Relaxed structures from a DFT study of the Σ13 (320)[001] symmetric tilt grain boundary in rock-salt TaC

They can include metastable forms and reference structures, such as a clean host or a free molecule. Learned potentials proposed many of the starting structures, and made any amorphous part.

One form of the boundary (38 C and 38 Ta atoms), relaxed in r2SCAN:
76
Lattice="4.4619 0 0 2.2309 8.0438 0 0 0 24.5498" pbc="T T T"
C 1.115 0.41 0.315
Ta 3.346 0.382 0.357
Ta 3.346 3.458 0.837
C 1.115 3.499 0.85
C 5.577 6.665 1.628
Ta 3.346 6.706 1.797
C 3.346 1.644 2.172
Ta 1.115 1.695 2.173
Ta 5.577 4.729 2.53
C 3.346 4.755 2.596
Ta 5.577 8.025 3.49
C 3.346 7.911 3.683
C 1.115 2.974 3.923
Ta 3.346 3.046 3.944
C 3.346 4.612 5.314
Ta 1.115 1.319 5.356
Ta 5.577 4.567 5.432
C 3.346 1.409 5.542
C 5.577 6.422 6.378
Ta 3.346 6.3 6.508
C 1.115 3.235 6.999
Ta 3.346 3.238 7.044
C 1.115 0.246 7.499
Ta 3.346 0.195 7.465
C 3.346 5.157 8.246
Ta 5.577 5.174 8.358
Ta 1.115 2.04 8.792
C 3.346 2.016 8.846
C 5.577 7.038 9.449
Ta 3.346 7.026 9.5
Ta 3.346 3.913 10.03
C 1.115 3.879 10.11
C 1.115 0.804 10.704
Ta 3.346 0.809 10.684
C 3.346 5.798 11.292
Ta 5.577 5.759 11.328
Ta 1.115 2.636 11.881
C 3.346 2.663 11.938
C 5.577 7.634 12.59
Ta 3.346 7.661 12.632
C 5.577 4.545 13.125
Ta 3.346 4.586 13.112
C 1.115 1.378 13.903
Ta 3.346 1.338 14.072
Ta 5.577 6.349 14.447
C 3.346 6.4 14.447
Ta 1.115 3.315 14.805
C 3.346 3.289 14.871
Ta 1.115 0.019 15.765
C 3.346 0.133 15.958
Ta 3.346 4.998 16.219
C 5.577 5.07 16.198
C 3.346 3.432 17.589
Ta 5.577 6.724 17.631
Ta 1.115 3.477 17.707
C 3.346 6.635 17.817
C 1.115 1.622 18.653
Ta 3.346 1.744 18.783
Ta 3.346 4.806 19.319
C 5.577 4.808 19.274
Ta 3.346 7.849 19.74
C 5.577 7.798 19.774
C 3.346 2.887 20.521
Ta 1.115 2.87 20.632
C 3.346 6.028 21.121
Ta 5.577 6.004 21.067
C 1.115 1.006 21.724
Ta 3.346 1.018 21.775
Ta 3.346 4.131 22.305
C 5.577 4.164 22.385
Ta 3.346 7.235 22.959
C 5.577 7.24 22.979
C 3.346 2.246 23.567
Ta 1.115 2.284 23.603
C 3.346 5.381 24.213
Ta 5.577 5.408 24.156

One form of the boundary (40 C and 40 Ta atoms), relaxed in r2SCAN:
80
Lattice="4.4619 0 0 2.2309 8.0438 0 0 0 25.8001" pbc="T T T"
C 1.115 2.63 0.401
Ta 3.346 2.578 0.387
Ta 3.346 5.715 0.914
C 5.577 5.693 0.995
C 3.346 0.759 1.64
Ta 1.115 0.746 1.668
C 3.346 3.828 2.199
Ta 1.115 3.853 2.225
Ta 5.577 6.956 2.811
C 3.346 6.945 2.866
Ta 3.346 1.946 3.543
C 1.115 1.975 3.515
Ta 3.346 5.04 4.034
C 5.577 5.072 4.035
C 3.346 0.191 4.829
Ta 1.115 0.231 5.014
Ta 1.115 3.285 5.338
C 3.346 3.215 5.353
Ta 5.577 6.289 5.728
C 3.346 6.339 5.808
Ta 3.346 1.59 6.701
C 1.115 1.446 6.856
C 5.577 4.538 7.114
Ta 3.346 4.608 7.122
Ta 1.115 2.889 8.535
C 3.346 6.153 8.526
Ta 5.577 6.118 8.634
C 3.346 2.948 8.738
C 5.577 7.961 9.568
Ta 3.346 7.836 9.726
Ta 3.346 4.734 10.212
C 5.577 4.779 10.202
Ta 3.346 1.698 10.695
C 1.115 1.776 10.704
C 3.346 6.667 11.449
Ta 5.577 6.726 11.562
Ta 1.115 3.551 11.987
C 3.346 3.58 12.038
Ta 1.115 0.497 12.708
C 3.346 0.516 12.657
C 5.577 5.413 13.301
Ta 3.346 5.466 13.287
Ta 3.346 2.329 13.814
C 1.115 2.35 13.896
C 3.346 7.285 14.54
Ta 5.577 7.297 14.568
C 3.346 4.216 15.099
Ta 5.577 4.191 15.125
Ta 1.115 1.088 15.711
C 3.346 1.098 15.766
Ta 3.346 6.098 16.443
C 5.577 6.069 16.415
C 1.115 2.971 16.935
Ta 3.346 3.004 16.934
C 3.346 7.853 17.729
Ta 5.577 7.813 17.914
Ta 5.577 4.759 18.238
C 3.346 4.829 18.253
Ta 1.115 1.755 18.628
C 3.346 1.705 18.708
Ta 3.346 6.453 19.602
C 5.577 6.598 19.756
Ta 3.346 3.435 20.022
C 1.115 3.506 20.014
C 3.346 1.89 21.426
Ta 5.577 5.154 21.435
Ta 1.115 1.926 21.534
C 3.346 5.096 21.638
C 1.115 0.082 22.468
Ta 3.346 0.208 22.626
C 1.115 3.265 23.102
Ta 3.346 3.309 23.112
Ta 3.346 6.346 23.595
C 5.577 6.268 23.604
C 3.346 1.377 24.349
Ta 1.115 1.318 24.462
C 3.346 4.464 24.938
Ta 5.577 4.493 24.887
C 3.346 7.528 25.557
Ta 5.577 7.547 25.608

One form of the boundary (80 C and 80 Ta atoms), relaxed in r2SCAN:
160
Lattice="8.9237 0 0 -2.2309 8.0438 0 0 0 25.5772" pbc="T T T"
Ta -0.007 6.599 0.297
Ta 4.469 6.625 0.325
C 2.232 6.657 0.338
C 6.691 6.661 0.334
Ta 2.232 1.702 0.83
C 0.001 1.691 0.92
C 4.46 1.685 0.93
Ta 6.691 1.726 0.878
C -0.001 4.782 1.556
Ta 2.239 4.786 1.591
C 4.462 4.796 1.577
Ta 6.684 4.77 1.614
C -0.002 7.848 2.113
Ta 2.223 7.889 2.148
C 4.464 7.887 2.187
Ta 6.7 7.886 2.166
Ta 0.005 2.946 2.755
C 2.229 2.924 2.764
Ta 4.457 2.946 2.756
C 6.695 2.942 2.844
C 2.23 6.003 3.435
C 6.692 6.015 3.434
Ta 0.017 5.963 3.457
Ta 4.445 5.974 3.458
Ta 2.226 1.02 3.93
C -0.002 1.053 3.959
C 4.463 1.053 3.958
Ta 6.698 1.07 4.001
C 0.004 4.217 4.742
C 4.458 4.219 4.744
Ta 6.7 4.248 4.869
Ta 2.226 4.281 4.915
Ta 6.691 7.289 5.247
C 0.001 7.229 5.25
C 4.463 7.223 5.274
Ta 2.233 7.309 5.251
Ta 0.086 2.273 5.632
Ta 4.374 2.27 5.634
C 2.232 2.318 5.711
C 6.693 2.504 6.162
Ta -0.004 5.598 6.61
Ta 4.468 5.578 6.635
C 6.697 5.468 6.749
C 2.228 5.462 6.76
C 0 0.507 6.991
Ta 2.233 0.54 7.019
C 4.463 0.509 6.994
Ta 6.691 0.452 7.035
C 6.7 2.539 7.657
C 2.232 2.118 8.391
Ta 2.23 6.907 8.428
Ta 6.694 6.899 8.44
Ta 0.058 2.077 8.48
Ta 4.405 2.075 8.484
C 0.001 6.964 8.605
C 4.462 6.962 8.608
Ta 6.698 3.792 9.443
C 0.014 3.934 9.395
C 4.451 3.931 9.392
Ta 2.227 3.806 9.579
C 0.003 0.737 10.043
C 4.459 0.74 10.045
Ta 2.226 0.714 10.083
Ta 6.698 0.726 10.077
Ta 0.013 5.724 10.503
Ta 4.45 5.729 10.457
C 6.695 5.738 10.498
C 2.23 5.78 10.55
C 6.693 2.649 11.229
C 2.23 2.635 11.301
Ta -0.04 2.691 11.376
Ta 4.502 2.681 11.38
Ta 2.217 7.586 11.827
C 4.464 7.595 11.832
Ta 6.707 7.563 11.815
C -0.002 7.567 11.89
C -0.001 4.518 12.474
C 4.461 4.53 12.459
Ta 6.691 4.495 12.492
Ta 2.232 4.503 12.553
C 0.002 1.383 13.123
Ta 2.224 1.419 13.114
C 4.46 1.387 13.127
Ta 6.7 1.445 13.085
Ta 4.46 6.342 13.619
Ta 0.002 6.317 13.667
C 2.233 6.359 13.719
C 6.691 6.352 13.709
C 6.693 3.262 14.345
C 2.231 3.247 14.365
Ta 0.008 3.274 14.402
Ta 4.454 3.258 14.379
Ta 4.469 0.154 14.937
C 6.695 0.195 14.902
Ta -0.007 0.157 14.954
C 2.229 0.157 14.976
Ta 2.236 5.098 15.545
Ta 6.688 5.097 15.543
C -0.002 5.101 15.632
C 4.464 5.12 15.553
C 0 2.029 16.222
C 4.463 2.041 16.224
Ta 2.248 2.07 16.247
Ta 6.676 2.081 16.246
C 2.23 6.991 16.747
Ta 4.466 7.023 16.718
C 6.695 6.991 16.747
Ta -0.005 6.974 16.789
C 2.235 3.824 17.532
C 6.689 3.827 17.531
Ta -0.007 3.795 17.658
Ta 4.467 3.763 17.704
Ta 4.46 0.735 18.039
Ta 0.001 0.755 18.036
C 6.692 0.815 18.039
C 2.23 0.821 18.063
Ta 2.319 5.774 18.423
Ta 6.606 5.771 18.42
C 4.461 5.726 18.5
C 0 5.54 18.951
Ta 6.697 2.445 19.399
Ta 2.225 2.466 19.424
C -0.005 2.576 19.537
C 4.465 2.582 19.548
C 2.23 7.534 19.783
Ta 4.46 7.503 19.808
C 6.693 7.537 19.779
Ta 0.002 7.592 19.824
C -0.007 5.505 20.446
Ta -0.001 1.145 21.228
Ta 4.463 1.137 21.217
C 4.461 5.926 21.18
Ta 2.287 5.969 21.272
Ta 6.635 5.966 21.268
C 2.231 1.081 21.397
C 6.692 1.08 21.394
C 2.242 4.112 22.181
C 6.679 4.11 22.184
Ta -0.005 4.251 22.231
Ta 4.465 4.238 22.367
C 2.234 7.304 22.834
C 6.69 7.307 22.831
Ta -0.005 7.317 22.865
Ta 4.467 7.329 22.871
Ta 2.243 2.314 23.245
C -0.002 2.306 23.286
C 4.462 2.264 23.339
Ta 6.68 2.32 23.292
C -0.001 5.394 24.017
C 4.463 5.409 24.089
Ta 2.191 5.363 24.168
Ta 6.733 5.353 24.165
C 2.228 0.449 24.621
Ta -0.015 0.481 24.604
Ta 4.476 0.458 24.615
C 6.695 0.477 24.678
C 2.231 3.514 25.248
Ta 0.002 3.549 25.281
Ta 4.461 3.541 25.342
C 6.693 3.525 25.263

One form of the boundary (40 C and 40 Ta atoms), relaxed in r2SCAN:
80
Lattice="4.4619 0 0 2.2309 8.0438 0 0 0 25.394" pbc="T T T"
Ta 3.346 0.488 0.31
C 1.115 0.512 0.362
C 1.115 3.578 0.97
Ta 3.346 3.58 1.004
Ta 3.346 6.707 1.468
C 5.577 6.678 1.554
Ta 1.115 1.695 2.337
C 3.346 1.727 2.287
Ta 5.577 4.764 2.738
C 3.346 4.755 2.772
Ta 5.577 7.827 3.32
C 3.346 7.985 3.456
C 1.115 2.934 4.179
Ta 3.346 2.9 4.321
Ta 3.346 6.1 4.324
C 5.577 6.484 5.009
Ta 5.577 4.445 5.753
C 3.346 4.513 5.783
C 3.346 1.428 6.003
Ta 1.115 1.53 6.101
C 5.577 6.539 6.501
Ta 3.346 6.267 7.12
C 1.115 3.163 7.49
Ta 3.346 3.239 7.502
Ta 3.346 0.168 7.883
C 1.115 0.18 7.996
C 3.346 5.042 8.784
Ta 5.577 5.051 8.781
Ta 1.115 1.925 9.284
C 3.346 1.968 9.312
C 5.577 6.941 9.934
Ta 3.346 6.95 9.956
C 1.115 3.833 10.573
Ta 3.346 3.866 10.572
Ta 3.346 0.731 11.136
C 1.115 0.745 11.168
C 3.346 5.704 11.809
Ta 5.577 5.721 11.864
Ta 1.115 2.574 12.426
C 3.346 2.617 12.394
Ta 3.346 7.555 13.007
C 5.577 7.531 13.059
Ta 3.346 4.464 13.701
C 5.577 4.466 13.667
Ta 3.346 1.337 14.165
C 1.115 1.366 14.251
C 3.346 6.317 14.984
Ta 5.577 6.349 15.034
Ta 1.115 3.279 15.435
C 3.346 3.289 15.469
Ta 1.115 0.217 16.017
C 3.346 0.059 16.153
C 5.577 5.11 16.876
Ta 3.346 1.944 17.02
Ta 3.346 5.144 17.018
C 1.115 1.56 17.706
C 3.346 3.53 18.48
Ta 1.115 3.599 18.45
C 3.346 6.616 18.7
Ta 5.577 6.514 18.798
C 1.115 1.505 19.198
Ta 3.346 1.777 19.817
Ta 3.346 4.805 20.199
C 5.577 4.881 20.187
Ta 3.346 7.876 20.58
C 5.577 7.864 20.693
Ta 1.115 2.993 21.478
C 3.346 3.001 21.481
C 3.346 6.075 22.009
Ta 5.577 6.119 21.981
C 1.115 1.103 22.631
Ta 3.346 1.093 22.653
Ta 3.346 4.178 23.269
C 5.577 4.21 23.27
Ta 3.346 7.313 23.833
C 5.577 7.298 23.865
C 3.346 2.34 24.506
Ta 1.115 2.323 24.561
C 3.346 5.427 25.091
Ta 5.577 5.47 25.123

One form of the boundary (78 C and 78 Ta atoms), relaxed in r2SCAN:
156
Lattice="8.9237 0 0 -2.2309 8.0438 0 0 0 25.074" pbc="T T T"
Ta 3.349 2.414 0.446
C 5.553 2.406 0.443
C 1.097 2.409 0.452
Ta 7.763 2.383 0.454
Ta 3.285 5.539 1.03
Ta -1.099 5.555 1.006
C 1.096 5.525 1.084
C 5.559 5.506 1.053
C 3.324 0.544 1.734
Ta 5.532 0.522 1.74
C 7.792 0.566 1.697
Ta 1.122 0.528 1.771
Ta 1.094 3.618 2.242
C 3.329 3.649 2.271
Ta 5.565 3.619 2.307
C 7.784 3.645 2.262
Ta 5.557 6.754 2.839
C -1.117 6.776 2.987
C 3.312 6.788 2.997
Ta 1.093 6.826 3.199
C 1.099 1.802 3.586
Ta 3.292 1.836 3.578
C 5.559 1.769 3.592
Ta 7.818 1.781 3.615
Ta -1.062 4.854 3.99
Ta 3.27 4.86 4.023
C 5.567 4.866 4.003
C 1.107 4.893 4.069
Ta 5.515 0.129 4.919
C 7.772 0.058 4.874
C 3.326 0.003 5.027
Ta 1.112 0.078 5.024
C 7.805 3.044 5.385
Ta 1.11 3.148 5.365
C 3.339 3.066 5.383
Ta 5.573 3.155 5.355
Ta 5.625 6.138 5.628
Ta 3.357 1.426 6.736
C -1.596 6.683 6.729
Ta 7.779 1.456 6.848
C 5.568 1.351 6.931
C 1.125 4.582 6.926
C 1.122 1.399 6.972
Ta -1.037 4.469 6.993
Ta 3.302 4.539 7.023
C 5.56 4.496 7.002
C -1.043 6.403 8.004
C 3.378 6.313 8.123
Ta 1.217 6.201 8.259
Ta 5.553 6.255 8.344
Ta 1.13 3.008 8.532
Ta 5.577 3.029 8.505
C 3.361 3.116 8.58
C 7.815 3.075 8.569
C 3.378 0.115 9.176
C 7.838 0.12 9.196
Ta 3.347 8.032 9.341
Ta 1.182 0.041 9.373
C 5.584 4.948 9.947
Ta -1.117 4.988 9.935
C 1.132 4.987 9.911
Ta 3.363 5.014 10.01
Ta 3.372 1.885 10.42
Ta 7.822 1.888 10.393
C 1.134 1.927 10.474
C 5.597 1.913 10.481
C -1.095 6.853 11.131
Ta 1.12 6.917 11.199
C 3.366 6.875 11.161
Ta 5.614 6.897 11.238
Ta 1.127 3.746 11.712
Ta 5.608 3.755 11.695
C 7.824 3.763 11.743
C 3.375 3.74 11.772
Ta 1.134 0.673 12.339
C 3.369 0.688 12.37
Ta 5.6 0.67 12.382
C 7.829 0.685 12.367
C 1.14 5.638 12.98
Ta 3.344 5.63 12.983
C 5.596 5.634 12.989
Ta -1.07 5.661 12.991
Ta 7.792 2.489 13.543
C 1.134 2.538 13.59
Ta 3.407 2.505 13.567
C 5.597 2.519 13.621
C -1.099 7.478 14.234
Ta 1.161 7.522 14.277
C 3.369 7.5 14.271
Ta 5.571 7.515 14.308
C -1.091 4.399 14.799
Ta 1.128 4.425 14.844
C 3.363 4.395 14.808
Ta 5.599 4.425 14.779
Ta 1.136 1.289 15.376
C 3.381 1.256 15.534
C 7.809 1.268 15.524
Ta 5.6 1.217 15.736
Ta 3.401 6.208 16.115
C 5.594 6.241 16.123
C 1.133 6.275 16.129
Ta -1.125 6.263 16.152
C 1.125 3.178 16.541
Ta 7.755 3.189 16.527
Ta 3.423 3.184 16.56
C 5.586 3.151 16.606
C -1.079 7.986 17.411
Ta 1.178 7.915 17.456
C 3.367 8.04 17.564
Ta 5.581 7.966 17.561
Ta 1.12 4.888 17.892
Ta 5.583 4.896 17.902
C -1.112 5 17.922
C 3.354 4.978 17.92
Ta 1.068 1.905 18.165
C 8.288 1.361 19.266
Ta 3.335 6.618 19.273
Ta -1.086 6.588 19.385
C 1.133 3.547 19.539
C 5.568 3.462 19.463
Ta 7.73 3.574 19.53
C 5.571 6.644 19.509
C 1.125 6.693 19.468
Ta 3.39 3.504 19.56
C 7.735 1.64 20.541
C 3.314 1.731 20.66
Ta 5.476 1.843 20.796
Ta 1.139 1.789 20.881
Ta 1.116 5.015 21.042
C 3.331 4.928 21.117
C -1.123 4.969 21.106
Ta 5.563 5.036 21.069
C -1.145 7.924 21.733
C 3.315 7.929 21.713
Ta 3.345 0.011 21.878
Ta 5.511 8.003 21.91
C 5.561 3.057 22.448
Ta 3.329 3.03 22.547
C 1.109 3.096 22.484
Ta 7.81 3.056 22.472
Ta -1.129 6.155 22.931
C 1.096 6.131 23.018
C 5.559 6.117 23.011
Ta 3.321 6.158 22.957
Ta 5.573 1.127 23.736
C 3.327 1.169 23.699
C 7.788 1.191 23.668
Ta 1.079 1.147 23.775
Ta 1.085 4.288 24.232
Ta 5.566 4.297 24.249
C -1.131 4.281 24.28
C 3.318 4.304 24.309
C -1.136 7.358 24.904
Ta 1.093 7.374 24.919
C 3.324 7.356 24.907
Ta 5.559 7.37 24.876

The cleaved cell (40 C and 40 Ta atoms), relaxed in r2SCAN:
80
Lattice="4.4619 0 0 2.2309 8.0438 0 0 0 38.8001" pbc="T T F"
C 3.349 6.113 6.494
Ta 5.58 6.169 6.715
C 5.58 7.986 7.627
Ta 3.349 7.907 7.83
C 5.58 4.827 8.239
Ta 3.349 4.932 8.348
C 1.118 1.712 8.893
Ta 3.349 1.611 9.006
C 3.349 6.679 9.525
Ta 5.58 6.683 9.625
Ta 1.118 3.567 9.991
C 3.349 3.584 10.116
C 3.349 0.519 10.782
Ta 1.118 0.471 10.852
C 5.58 5.413 11.4
Ta 3.349 5.452 11.395
C 1.118 2.341 12
Ta 3.349 2.377 11.962
C 3.349 7.268 12.662
Ta 5.58 7.324 12.659
C 3.349 4.228 13.211
Ta 5.58 4.178 13.208
Ta 1.118 1.068 13.863
C 3.349 1.102 13.876
Ta 3.349 6.083 14.543
C 5.58 6.072 14.518
C 1.118 2.98 15.043
Ta 3.349 2.994 15.032
C 3.349 7.852 15.833
Ta 5.58 7.828 16.022
C 3.349 4.835 16.358
Ta 5.58 4.763 16.354
Ta 1.118 1.768 16.747
C 3.349 1.71 16.827
Ta 3.349 6.47 17.694
C 5.58 6.604 17.859
Ta 3.349 3.438 18.124
C 1.118 3.52 18.13
Ta 5.58 5.165 19.535
C 3.349 1.916 19.553
Ta 1.118 1.948 19.655
C 3.349 5.111 19.748
C 1.118 0.104 20.587
Ta 3.349 0.233 20.755
C 1.118 3.291 21.218
Ta 3.349 3.352 21.216
C 5.58 6.287 21.717
Ta 3.349 6.396 21.755
C 3.349 1.409 22.469
Ta 1.118 1.347 22.578
Ta 5.58 4.522 22.992
C 3.349 4.491 23.06
C 3.349 7.549 23.682
Ta 5.58 7.547 23.71
Ta 3.349 2.589 24.299
C 1.118 2.662 24.327
Ta 3.349 5.722 24.851
C 5.58 5.719 24.923
Ta 1.118 0.751 25.567
C 3.349 0.768 25.559
Ta 1.118 3.897 26.15
C 3.349 3.858 26.13
C 3.349 6.955 26.797
Ta 5.58 6.989 26.792
C 1.118 1.975 27.386
Ta 3.349 2.008 27.413
Ta 3.349 5.083 27.961
C 5.58 5.135 28.009
C 3.349 0.14 28.672
Ta 1.118 0.122 28.819
Ta 1.118 3.248 29.158
C 3.349 3.238 29.262
Ta 5.58 6.224 29.782
C 3.349 6.339 29.917
Ta 3.349 1.508 30.444
C 1.118 1.4 30.552
Ta 3.349 4.468 30.956
C 5.58 4.544 31.158
Ta 1.118 2.737 32.082
C 3.349 2.683 32.306
